Relaxed surfaces of Fe3B (Pnma)

Miller indices refer to the conventional cell with roughly a = 5.4 Å, b = 6.7 Å, c = 4.4 Å. A slab's termination, or an adsorbate's site, needn't be the most stable one. Unless it was free, the lattice is the bulk crystal's, which may come from another functional.

A (101) slab with S added as an adsorbate (12 B, 36 Fe and 1 S atoms, net moment 80 μB), relaxed in RPBE with the first 24 atoms held:
49
Lattice="6.7272 0 0 0 7.0283 0 0 0 23.7784" pbc="T T F"
Fe 5.045 6.568 5.983
Fe 3.763 4.411 6.134
Fe 6.328 4.411 6.134
Fe 1.682 2.901 6.221
B 1.682 0.902 6.671
Fe 3.72 1.71 7.013
Fe 6.37 1.71 7.013
B 1.682 4.826 6.966
Fe 0.417 6.431 7.285
Fe 2.947 6.431 7.285
B 5.045 3.351 7.402
B 5.045 0.327 7.899
Fe 0.366 3.738 8.316
Fe 2.998 3.738 8.316
Fe 5.045 5.249 8.465
Fe 1.682 1.582 8.665
Fe 5.045 2.315 9.243
Fe 1.682 5.692 9.419
Fe 3.722 0.151 9.519
Fe 6.369 0.151 9.519
B 1.682 3.621 9.994
B 1.682 0.522 10.527
Fe 3.734 4.492 10.524
Fe 6.357 4.492 10.524
Fe 0.369 2.177 10.752
Fe 2.994 2.177 10.752
B 5.045 6.147 10.753
B 5.045 3.05 11.287
Fe 0.363 6.515 11.757
Fe 3 6.515 11.757
Fe 5.045 0.982 11.862
Fe 1.682 4.344 12.037
Fe 5.045 5.08 12.611
Fe 1.682 1.428 12.804
Fe 3.717 2.926 12.971
Fe 6.374 2.926 12.971
B 1.682 6.35 13.374
B 1.682 3.304 13.908
Fe 3.78 0.249 13.977
Fe 6.311 0.249 13.977
Fe 0.363 4.957 14.248
Fe 3 4.957 14.248
B 5.045 1.86 14.309
B 5.045 5.777 14.589
Fe 5.045 3.789 15.062
Fe 0.358 2.3 15.213
Fe 3.005 2.3 15.213
Fe 1.682 0.03 15.299
S 1.682 1.614 16.915

A (101) slab (12 B and 36 Fe atoms, net moment 80.2 μB), relaxed in RPBE with the first 24 atoms held:
48
Lattice="6.7272 0 0 0 7.0283 0 0 0 23.7784" pbc="T T F"
Fe 5.045 6.568 5.983
Fe 3.763 4.411 6.134
Fe 6.328 4.411 6.134
Fe 1.682 2.901 6.221
B 1.682 0.902 6.671
Fe 3.72 1.71 7.013
Fe 6.37 1.71 7.013
B 1.682 4.826 6.966
Fe 0.417 6.431 7.285
Fe 2.947 6.431 7.285
B 5.045 3.351 7.402
B 5.045 0.327 7.899
Fe 0.366 3.738 8.316
Fe 2.998 3.738 8.316
Fe 5.045 5.249 8.465
Fe 1.682 1.582 8.665
Fe 5.045 2.315 9.243
Fe 1.682 5.692 9.419
Fe 3.722 0.151 9.519
Fe 6.369 0.151 9.519
B 1.682 3.621 9.994
B 1.682 0.522 10.527
Fe 3.734 4.492 10.524
Fe 6.357 4.492 10.524
Fe 0.37 2.178 10.755
Fe 2.993 2.178 10.755
B 5.045 6.149 10.753
B 5.045 3.05 11.285
Fe 0.359 6.518 11.76
Fe 3.005 6.518 11.76
Fe 5.045 0.979 11.864
Fe 1.682 4.354 12.035
Fe 5.045 5.089 12.614
Fe 1.682 1.421 12.813
Fe 3.729 2.933 12.963
Fe 6.362 2.933 12.963
B 1.682 6.344 13.381
B 1.682 3.319 13.876
Fe 3.778 0.24 13.993
Fe 6.313 0.24 13.993
B 5.045 1.845 14.309
Fe 0.357 4.96 14.267
Fe 3.006 4.96 14.267
B 5.045 5.77 14.608
Fe 0.399 2.263 15.146
Fe 2.965 2.263 15.146
Fe 5.045 3.771 15.057
Fe 1.682 0.098 15.297
